Relaxed surfaces of Nb4AlC3 (P63/mmc)

Miller indices refer to the conventional cell with roughly a = 3.1 Å, c = 24.3 Å. A slab's termination, or an adsorbate's site, needn't be the most stable one. Unless it was free, the lattice is the bulk crystal's, which may come from another functional.

A (0001) slab with O added as an adsorbate (6 Al, 18 C, 24 Nb and 1 O atoms), relaxed in r2SCAN with the first 39 atoms held:
49
Lattice="0 5.4425 0 -4.7133 2.7212 0 0 0 36.8004" pbc="T T F"
Al -3.142 1.814 6.153
Al 0 1.814 6.153
Al -1.571 4.535 6.153
Nb 0 0 8.398
Nb -1.571 2.721 8.398
Nb -3.142 5.442 8.398
C -1.571 0.907 9.58
C -3.142 3.628 9.58
C 0 3.628 9.58
Nb -3.142 1.814 10.871
Nb 0 1.814 10.871
Nb -1.571 4.535 10.871
C 0 0 12.209
C -1.571 2.721 12.209
C -3.142 5.442 12.209
Nb -1.571 0.907 13.548
Nb -3.142 3.628 13.548
Nb 0 3.628 13.548
C -3.142 1.814 14.839
C 0 1.814 14.839
C -1.571 4.535 14.839
Nb 0 0 16.021
Nb -1.571 2.721 16.021
Nb -3.142 5.442 16.021
Al -1.571 0.907 18.279
Al -3.142 3.628 18.279
Al 0 3.628 18.279
Nb 0 0 20.536
Nb -1.571 2.721 20.536
Nb -3.142 5.442 20.536
C -3.142 1.814 21.719
C 0 1.814 21.719
C -1.571 4.535 21.719
Nb -1.571 0.907 23.01
Nb -3.142 3.628 23.01
Nb 0 3.628 23.01
C 0 0 24.348
C -1.571 2.721 24.348
C -3.142 5.442 24.348
Nb -3.161 1.825 25.693
Nb -4.695 4.546 25.693
Nb -1.571 4.514 25.693
C -1.571 0.907 26.856
C -3.142 3.628 27.061
C 0 3.628 27.061
Nb -0.09 0.052 28.159
Nb -1.571 2.617 28.159
Nb -3.052 5.494 28.159
O -1.571 0.907 29.369

A (0001) slab with O added as an adsorbate (6 Al, 18 C, 24 Nb and 1 O atoms), relaxed in r2SCAN with the first 39 atoms held:
49
Lattice="0 5.4425 0 -4.7133 2.7212 0 0 0 36.8004" pbc="T T F"
Al -3.142 1.814 6.153
Al 0 1.814 6.153
Al -1.571 4.535 6.153
Nb 0 0 8.398
Nb -1.571 2.721 8.398
Nb -3.142 5.442 8.398
C -1.571 0.907 9.58
C -3.142 3.628 9.58
C 0 3.628 9.58
Nb -3.142 1.814 10.871
Nb 0 1.814 10.871
Nb -1.571 4.535 10.871
C 0 0 12.209
C -1.571 2.721 12.209
C -3.142 5.442 12.209
Nb -1.571 0.907 13.548
Nb -3.142 3.628 13.548
Nb 0 3.628 13.548
C -3.142 1.814 14.839
C 0 1.814 14.839
C -1.571 4.535 14.839
Nb 0 0 16.021
Nb -1.571 2.721 16.021
Nb -3.142 5.442 16.021
Al -1.571 0.907 18.279
Al -3.142 3.628 18.279
Al 0 3.628 18.279
Nb 0 0 20.536
Nb -1.571 2.721 20.536
Nb -3.142 5.442 20.536
C -3.142 1.814 21.719
C 0 1.814 21.719
C -1.571 4.535 21.719
Nb -1.571 0.907 23.01
Nb -3.142 3.628 23.01
Nb 0 3.628 23.01
C 0 0 24.348
C -1.571 2.721 24.348
C -3.142 5.442 24.348
Nb -3.142 1.814 25.717
Nb 0 1.814 25.717
Nb -1.571 4.535 25.651
C -3.13 3.635 26.983
C -0.012 3.635 26.983
C -1.571 6.336 26.983
Nb -1.571 2.804 28.154
Nb -3.071 5.401 28.154
Nb -0.072 5.401 28.154
O -1.571 4.535 29.325

A (0001) slab (6 Al, 18 C and 24 Nb atoms), relaxed in HSE06+D4 with the first 39 atoms held:
48
Lattice="0 5.4425 0 -4.7133 2.7212 0 0 0 36.8004" pbc="T T F"
Al -3.142 1.814 6.153
Al 0 1.814 6.153
Al -1.571 4.535 6.153
Nb 0 0 8.398
Nb -1.571 2.721 8.398
Nb -3.142 5.442 8.398
C -1.571 0.907 9.58
C -3.142 3.628 9.58
C 0 3.628 9.58
Nb -3.142 1.814 10.871
Nb 0 1.814 10.871
Nb -1.571 4.535 10.871
C 0 0 12.209
C -1.571 2.721 12.209
C -3.142 5.442 12.209
Nb -1.571 0.907 13.548
Nb -3.142 3.628 13.548
Nb 0 3.628 13.548
C -3.142 1.814 14.839
C 0 1.814 14.839
C -1.571 4.535 14.839
Nb 0 0 16.021
Nb -1.571 2.721 16.021
Nb -3.142 5.442 16.021
Al -1.571 0.907 18.279
Al -3.142 3.628 18.279
Al 0 3.628 18.279
Nb 0 0 20.536
Nb -1.571 2.721 20.536
Nb -3.142 5.442 20.536
C -3.142 1.814 21.719
C 0 1.814 21.719
C -1.571 4.535 21.719
Nb -1.571 0.907 23.01
Nb -3.142 3.628 23.01
Nb 0 3.628 23.01
C 0 0 24.348
C -1.571 2.721 24.348
C -3.142 5.442 24.348
Nb -3.142 1.814 25.659
Nb 0 1.814 25.659
Nb -1.571 4.535 25.659
C -1.571 0.907 26.959
C -3.142 3.628 26.959
C 0 3.628 26.959
Nb 0 0 28.062
Nb -1.571 2.721 28.062
Nb -3.142 5.442 28.062

A (0001) slab with O added as an adsorbate (6 Al, 18 C, 24 Nb and 1 O atoms), relaxed in HSE06+D4 with the first 39 atoms held:
49
Lattice="0 5.4425 0 -4.7133 2.7212 0 0 0 36.8004" pbc="T T F"
Al -3.142 1.814 6.153
Al 0 1.814 6.153
Al -1.571 4.535 6.153
Nb 0 0 8.398
Nb -1.571 2.721 8.398
Nb -3.142 5.442 8.398
C -1.571 0.907 9.58
C -3.142 3.628 9.58
C 0 3.628 9.58
Nb -3.142 1.814 10.871
Nb 0 1.814 10.871
Nb -1.571 4.535 10.871
C 0 0 12.209
C -1.571 2.721 12.209
C -3.142 5.442 12.209
Nb -1.571 0.907 13.548
Nb -3.142 3.628 13.548
Nb 0 3.628 13.548
C -3.142 1.814 14.839
C 0 1.814 14.839
C -1.571 4.535 14.839
Nb 0 0 16.021
Nb -1.571 2.721 16.021
Nb -3.142 5.442 16.021
Al -1.571 0.907 18.279
Al -3.142 3.628 18.279
Al 0 3.628 18.279
Nb 0 0 20.536
Nb -1.571 2.721 20.536
Nb -3.142 5.442 20.536
C -3.142 1.814 21.719
C 0 1.814 21.719
C -1.571 4.535 21.719
Nb -1.571 0.907 23.01
Nb -3.142 3.628 23.01
Nb 0 3.628 23.01
C 0 0 24.348
C -1.571 2.721 24.348
C -3.142 5.442 24.348
Nb -3.162 1.826 25.666
Nb -4.693 4.547 25.666
Nb -1.571 4.512 25.666
C -1.571 0.907 26.795
C -3.142 3.628 27.008
C 0 3.628 27.008
Nb -0.093 0.054 28.087
Nb -1.571 2.613 28.087
Nb -3.049 5.496 28.087
O -1.571 0.907 29.278

A (0001) slab with O added as an adsorbate (6 Al, 18 C, 24 Nb and 1 O atoms), relaxed in HSE06+D4 with the first 39 atoms held:
49
Lattice="0 5.4425 0 -4.7133 2.7212 0 0 0 36.8004" pbc="T T F"
Al -3.142 1.814 6.153
Al 0 1.814 6.153
Al -1.571 4.535 6.153
Nb 0 0 8.398
Nb -1.571 2.721 8.398
Nb -3.142 5.442 8.398
C -1.571 0.907 9.58
C -3.142 3.628 9.58
C 0 3.628 9.58
Nb -3.142 1.814 10.871
Nb 0 1.814 10.871
Nb -1.571 4.535 10.871
C 0 0 12.209
C -1.571 2.721 12.209
C -3.142 5.442 12.209
Nb -1.571 0.907 13.548
Nb -3.142 3.628 13.548
Nb 0 3.628 13.548
C -3.142 1.814 14.839
C 0 1.814 14.839
C -1.571 4.535 14.839
Nb 0 0 16.021
Nb -1.571 2.721 16.021
Nb -3.142 5.442 16.021
Al -1.571 0.907 18.279
Al -3.142 3.628 18.279
Al 0 3.628 18.279
Nb 0 0 20.536
Nb -1.571 2.721 20.536
Nb -3.142 5.442 20.536
C -3.142 1.814 21.719
C 0 1.814 21.719
C -1.571 4.535 21.719
Nb -1.571 0.907 23.01
Nb -3.142 3.628 23.01
Nb 0 3.628 23.01
C 0 0 24.348
C -1.571 2.721 24.348
C -3.142 5.442 24.348
Nb -1.571 4.535 25.623
Nb -3.142 1.814 25.693
Nb 0 1.814 25.693
C -3.132 3.634 26.93
C -0.01 3.634 26.931
C -1.571 6.338 26.93
Nb -1.571 2.807 28.083
Nb -3.068 5.4 28.083
Nb -0.074 5.4 28.083
O -1.571 4.535 29.234
